Relaxed crystal structures

Dy3InN (Pm-3m), relaxed in PBE:
{"group": "Pm-3m", "cell": {"a": 4.816}, "sites": [["Dy", "3c", 0, 0.5, 0.5], ["In", "1a", 0, 0, 0], ["N", "1b", 0.5, 0.5, 0.5]]}

Sc3InN (Pm-3m), relaxed in PBE:
{"group": "Pm-3m", "cell": {"a": 4.47}, "sites": [["Sc", "3c", 0, 0.5, 0.5], ["In", "1a", 0, 0, 0], ["N", "1b", 0.5, 0.5, 0.5]]}

Sc3AlN (Pm-3m), relaxed in PBE:
{"group": "Pm-3m", "cell": {"a": 4.415}, "sites": [["Sc", "3c", 0, 0.5, 0.5], ["Al", "1a", 0, 0, 0], ["N", "1b", 0.5, 0.5, 0.5]]}

Lu3GeN (Pm-3m), relaxed in PBE:
{"group": "Pm-3m", "cell": {"a": 4.59}, "sites": [["Lu", "3c", 0, 0.5, 0.5], ["Ge", "1a", 0, 0, 0], ["N", "1b", 0.5, 0.5, 0.5]]}

Lu3SnN (Pm-3m), relaxed in PBE:
{"group": "Pm-3m", "cell": {"a": 4.671}, "sites": [["Lu", "3c", 0, 0.5, 0.5], ["Sn", "1a", 0, 0, 0], ["N", "1b", 0.5, 0.5, 0.5]]}

Sc3PbN (Pm-3m), relaxed in PBE:
{"group": "Pm-3m", "cell": {"a": 4.49}, "sites": [["Sc", "3c", 0, 0.5, 0.5], ["Pb", "1a", 0, 0, 0], ["N", "1b", 0.5, 0.5, 0.5]]}

Sc3BiN (Pm-3m), relaxed in PBE:
{"group": "Pm-3m", "cell": {"a": 4.507}, "sites": [["Sc", "3c", 0, 0.5, 0.5], ["Bi", "1a", 0, 0, 0], ["N", "1b", 0.5, 0.5, 0.5]]}

Zr3InN (Pm-3m), relaxed in PBE:
{"group": "Pm-3m", "cell": {"a": 4.519}, "sites": [["Zr", "3c", 0, 0.5, 0.5], ["In", "1a", 0, 0, 0], ["N", "1b", 0.5, 0.5, 0.5]]}

Tm3GaN (Pm-3m), relaxed in PBE:
{"group": "Pm-3m", "cell": {"a": 4.656}, "sites": [["Tm", "3c", 0, 0.5, 0.5], ["Ga", "1a", 0, 0, 0], ["N", "1b", 0.5, 0.5, 0.5]]}

Lu3GaN (Pm-3m), relaxed in PBE:
{"group": "Pm-3m", "cell": {"a": 4.61}, "sites": [["Lu", "3c", 0, 0.5, 0.5], ["Ga", "1a", 0, 0, 0], ["N", "1b", 0.5, 0.5, 0.5]]}

Sc3SnB (Pm-3m), relaxed in PBE:
{"group": "Pm-3m", "cell": {"a": 4.654}, "sites": [["Sc", "3c", 0, 0.5, 0.5], ["Sn", "1a", 0, 0, 0], ["B", "1b", 0.5, 0.5, 0.5]]}
